Relaxed structures: F-43m ZnTe(100) on I-42d CuInTe2(001)

2 cells of ZnTe(100) on 1 of CuInTe2(001), with [001] along [100]; the film is strained by +2.0% and +2.0% in the plane and −2.3% along its normal. The learned potential PET-MAD placed the film on the substrate, for up to three pairs of terminations. DFT then relaxed up to 6 Å on each side of the interface, with the rest of the substrate held and the rest of the film rigid, and the same atoms of each slab alone.

The interface (8 Cu, 8 In, 28 Te and 12 Zn atoms), relaxed in r2SCAN+rVV10:
56
Lattice="6.2088 0 0 0 6.2088 0 0 0 57.6" pbc="T T F"
Te 1.667 4.446 7.156
Cu 0.487 3.672 9.185
In 2.628 5.711 9.275
Te 1.563 1.746 10.592
Te 4.738 4.439 10.643
In 0.004 0.044 12.212
Cu 3.118 3.091 12.163
Te 4.444 1.552 13.739
Te 1.765 4.657 13.739
Cu 3.104 0 15.29
In 0 3.104 15.29
Te 1.552 1.34 16.84
Te 4.657 4.869 16.84
Cu 0 0 18.391
In 3.104 3.104 18.391
Te 4.869 1.552 19.942
Te 1.34 4.657 19.942
In 3.104 0 21.493
Cu 0 3.104 21.493
Te 1.552 1.765 23.044
Te 4.657 4.444 23.044
In 0 0 24.595
Cu 3.104 3.104 24.595
Te 4.444 1.552 26.145
Te 1.765 4.657 26.145
Cu 3.102 0 27.698
In 6.204 3.108 27.69
Te 1.544 1.349 29.234
Te 4.661 4.87 29.237
Cu 0 0.004 30.787
In 3.101 3.108 30.777
Te 4.757 1.463 32.327
Te 1.453 4.758 32.331
Zn 3.105 0.007 33.809
Zn 0 3.111 33.816
Te 1.554 1.559 35.286
Te 4.653 4.661 35.29
Zn 6.208 0.007 36.773
Zn 3.1 3.11 36.778
Te 4.656 1.562 38.252
Te 1.552 4.666 38.252
Zn 3.104 0.01 39.739
Zn 0 3.114 39.739
Te 1.552 1.562 41.226
Te 4.656 4.666 41.226
Zn 0 0.01 42.712
Zn 3.104 3.114 42.712
Te 4.656 1.562 44.199
Te 1.552 4.666 44.199
Zn 0.015 3.133 45.679
Zn 3.087 6.202 45.679
Te 1.551 1.563 47.183
Te 4.654 4.665 47.184
Zn 5.782 0.436 48.533
Zn 3.526 2.692 48.53
Te 4.65 1.562 50.444

The strained slab of F-43m ZnTe(100) alone (12 Te and 12 Zn atoms), relaxed in r2SCAN+rVV10:
24
Lattice="6.2088 0 0 0 6.2088 0 0 0 32" pbc="T T F"
Te 1.549 4.668 6.775
Zn 0.421 3.538 8.68
Zn 2.68 5.796 8.679
Te 1.551 1.562 10.041
Te 4.655 4.667 10.041
Zn 6.192 0.025 11.544
Zn 3.119 3.098 11.544
Te 4.656 1.562 13.026
Te 1.552 4.666 13.026
Zn 3.104 0.01 14.513
Zn 0 3.114 14.513
Te 1.552 1.562 16
Te 4.656 4.666 16
Zn 0 0.01 17.486
Zn 3.104 3.114 17.486
Te 4.656 1.562 18.973
Te 1.552 4.666 18.973
Zn 0.015 3.133 20.453
Zn 3.087 6.202 20.452
Te 1.551 1.563 21.957
Te 4.654 4.665 21.957
Zn 5.782 0.436 23.307
Zn 3.526 2.692 23.304
Te 4.65 1.562 25.218

The interface (8 Cu, 8 In, 28 Te and 12 Zn atoms), relaxed in r2SCAN+rVV10:
56
Lattice="6.2088 0 0 0 6.2088 0 0 0 56" pbc="T T F"
Te 1.667 4.446 6.524
Cu 0.487 3.672 8.553
In 2.628 5.711 8.643
Te 1.563 1.746 9.96
Te 4.738 4.439 10.011
Cu 3.118 3.091 11.532
In 0.004 0.044 11.58
Te 4.444 1.552 13.107
Te 1.765 4.657 13.107
Cu 3.104 0 14.658
In 0 3.104 14.658
Te 1.552 1.34 16.209
Te 4.657 4.869 16.209
Cu 0 0 17.759
In 3.104 3.104 17.759
Te 4.869 1.552 19.31
Te 1.34 4.657 19.31
In 3.104 0 20.861
Cu 0 3.104 20.861
Te 1.552 1.765 22.412
Te 4.657 4.444 22.412
In 0 0 23.963
Cu 3.104 3.104 23.963
Te 4.444 1.552 25.514
Te 1.765 4.657 25.514
In 6.2 3.14 27.04
Cu 3.062 0.006 27.097
Te 1.506 1.404 28.642
Te 4.67 4.883 28.631
Cu 5.802 0.557 30.053
In 3.638 2.693 30.088
Te 4.241 0.831 31.983
Zn 5.603 2.461 33.723
Te 1.4 1.132 34.421
Te 4.274 4.498 34.385
Zn 2.745 2.833 35.92
Zn 5.93 5.929 35.929
Te 4.365 1.303 37.405
Te 1.254 4.394 37.432
Zn 5.914 2.848 38.9
Zn 2.809 5.952 38.9
Te 1.257 1.296 40.387
Te 4.362 4.4 40.387
Zn 2.809 2.848 41.874
Zn 5.914 5.952 41.874
Te 4.362 1.296 43.361
Te 1.257 4.4 43.361
Zn 5.914 2.848 44.847
Zn 2.809 5.952 44.847
Te 1.265 1.286 46.334
Te 4.354 4.408 46.335
Zn 2.811 2.846 47.84
Zn 5.914 5.951 47.843
Te 4.534 1.467 49.401
Te 1.081 4.218 49.399
Zn 2.8 5.955 49.439

The strained slab of F-43m ZnTe(100) alone (12 Te and 12 Zn atoms), relaxed in r2SCAN+rVV10:
24
Lattice="6.2088 0 0 0 6.2088 0 0 0 28.8" pbc="T T F"
Zn 5.904 2.846 6.837
Te 1.425 1.12 6.875
Te 4.18 4.577 6.879
Zn 2.803 2.846 8.431
Zn 5.911 5.95 8.434
Te 4.364 1.302 9.942
Te 1.244 4.388 9.944
Zn 5.909 2.844 11.425
Zn 2.804 5.949 11.425
Te 1.252 1.292 12.912
Te 4.356 4.396 12.912
Zn 2.804 2.844 14.399
Zn 5.909 5.949 14.399
Te 4.356 1.292 15.885
Te 1.252 4.396 15.885
Zn 5.909 2.844 17.372
Zn 2.804 5.949 17.372
Te 1.26 1.283 18.859
Te 4.349 4.404 18.859
Zn 2.805 2.842 20.365
Zn 5.909 5.947 20.368
Te 4.528 1.463 21.926
Te 1.075 4.214 21.923
Zn 2.795 5.951 21.963
